Relaxed structures: CuBi with Al on 6 of 12 Bi sites

The cell and atoms relaxed within their starting symmetry. The learned potential PET-MAD chose the sites of any additives.

The crystal (Al6Bi6Cu12), relaxed in r2SCAN:
{"group": "P-1", "cell": {"a": 6.453, "b": 8.845, "c": 9.147, "alpha": 68.9, "beta": 83.03, "gamma": 70.64}, "sites": [["Al", "2i", 0.0327, 0.7272, 0.8751], ["Al", "2i", 0.0909, 0.1302, 0.8935], ["Al", "2i", 0.4099, 0.1564, 0.2037], ["Bi", "2i", 0.234, 0.3487, 0.4153], ["Bi", "2i", 0.2554, 0.7316, 0.4913], ["Bi", "2i", 0.3126, 0.3887, 0.8786], ["Cu", "1d", 0.5, 0, 0], ["Cu", "1f", 0.5, 0, 0.5], ["Cu", "2i", 0.1159, 0.0829, 0.3972], ["Cu", "2i", 0.1903, 0.9717, 0.6927], ["Cu", "2i", 0.1973, 0.9522, 0.1881], ["Cu", "2i", 0.2828, 0.8125, 0.987], ["Cu", "2i", 0.4046, 0.1583, 0.7096]]}
